Relaxed structures from a DFT study of cleavage through a sheet of interstitial C in the (0001) plane of Co (P63/mmc); 4.78 C per nm² or 1 per 4 primitive cells of the plane, neutral cell, cut between atomic planes 1.98 Å apart

They can include metastable forms, forms that only their symmetry keeps from distorting, and reference structures, such as a clean host or a free molecule. Many lattices were held, and may come from another functional. Learned potentials proposed many of the starting structures, and made any amorphous part.

A slab (1 C and 32 Co atoms, net moment 48.9 μB), relaxed in PBEsol with the first 8 atoms held:
33
Lattice="4.9146 0 0 2.4573 4.2562 0 0 0 26.4" pbc="T T F"
Co 1.228 0.709 12.203
Co 3.686 0.709 12.203
Co 2.457 2.837 12.203
Co 4.914 2.837 12.203
Co 2.457 1.418 14.188
Co 4.914 1.418 14.188
Co 3.686 3.546 14.188
Co 6.143 3.546 14.188
Co 2.457 1.418 6.297
Co 4.914 1.418 6.297
Co 3.686 3.547 6.297
Co 6.143 3.546 6.296
Co 1.228 0.709 8.225
Co 3.686 0.709 8.224
Co 2.457 2.837 8.224
Co 4.914 2.837 8.224
Co 2.458 1.419 10.237
Co 4.913 1.419 10.237
Co 3.686 3.545 10.237
Co 6.143 3.546 10.237
Co 1.228 0.709 16.143
Co 3.686 0.701 16.16
Co 2.45 2.841 16.16
Co 4.922 2.841 16.16
Co 2.507 1.447 18.148
Co 4.864 1.447 18.148
Co 3.686 3.489 18.148
Co 6.143 3.546 18.2
C 1.228 0.709 19.242
Co 3.686 2.128 20.244
Co 6.143 2.206 20.265
Co 4.982 4.217 20.265
Co 7.304 4.217 20.265

A slab (1 C and 32 Co atoms, net moment 49.4 μB), relaxed in PBEsol with the first 8 atoms held:
33
Lattice="4.9146 0 0 2.4573 4.2562 0 0 0 26.4" pbc="T T F"
Co 1.229 0.709 12.203
Co 3.686 0.709 12.203
Co 2.457 2.837 12.203
Co 4.915 2.837 12.203
Co 2.457 1.418 14.188
Co 4.915 1.418 14.188
Co 3.686 3.546 14.188
Co 6.143 3.546 14.188
Co 2.458 1.418 6.298
Co 4.914 1.418 6.298
Co 3.686 3.546 6.297
Co 6.143 3.547 6.298
Co 1.229 0.709 8.225
Co 3.686 0.709 8.225
Co 2.457 2.837 8.225
Co 4.915 2.837 8.225
Co 2.458 1.418 10.234
Co 4.915 1.418 10.234
Co 3.686 3.546 10.233
Co 6.143 3.547 10.234
Co 1.229 0.711 16.168
Co 3.686 0.709 16.182
Co 2.456 2.836 16.168
Co 4.916 2.836 16.168
Co 3.686 3.546 18.104
Co 2.456 1.419 18.159
Co 4.916 1.419 18.159
Co 6.143 3.545 18.159
Co 1.229 0.671 20.144
Co 3.686 0.709 20.075
Co 2.49 2.856 20.144
Co 4.882 2.856 20.144
C 1.229 2.128 21.152

A slab (1 C and 32 Co atoms, net moment 49.3 μB), relaxed in PBEsol with the first 8 atoms held:
33
Lattice="4.9146 0 0 2.4573 4.2562 0 0 0 26.4" pbc="T T F"
Co 1.228 0.709 12.203
Co 3.685 0.709 12.203
Co 2.457 2.837 12.203
Co 4.914 2.837 12.203
Co 2.457 1.419 14.188
Co 4.914 1.419 14.188
Co 3.685 3.547 14.188
Co 6.143 3.547 14.188
Co 2.457 1.423 6.295
Co 4.914 1.422 6.298
Co 3.687 3.55 6.298
Co 6.141 3.55 6.298
Co 1.228 0.712 8.225
Co 3.685 0.712 8.225
Co 2.457 2.842 8.225
Co 4.914 2.84 8.224
Co 2.457 1.419 10.237
Co 4.914 1.418 10.235
Co 3.685 3.547 10.236
Co 6.143 3.547 10.236
Co 1.228 0.709 16.164
Co 3.685 0.709 16.164
Co 2.457 2.837 16.164
Co 4.914 2.836 16.165
Co 2.457 1.419 18.143
Co 4.914 1.429 18.157
Co 3.695 3.542 18.156
Co 6.132 3.542 18.156
Co 1.182 0.684 20.118
Co 3.731 0.684 20.118
Co 4.914 2.837 20.084
Co 2.457 2.896 20.117
C 2.457 1.425 21.079

A periodic cell of the crystal with a sheet of the guest (Co32C, net moment 49 μB), relaxed in PBEsol with its height free:
{"group": "P-3m1", "cell": {"a": 4.915, "c": 16.079}, "sites": [["C", "1b", 0, 0, 0.5], ["Co", "2d", "1/3", "2/3", 0.1861], ["Co", "2d", "1/3", "2/3", 0.4343], ["Co", "2d", "1/3", "2/3", 0.693], ["Co", "2d", "1/3", "2/3", 0.9384], ["Co", "6i", 0.1665, 0.333, 0.8148], ["Co", "6i", 0.1667, 0.3333, 0.0614], ["Co", "6i", 0.1675, 0.335, 0.309], ["Co", "6i", 0.1729, 0.3459, 0.5678]]}
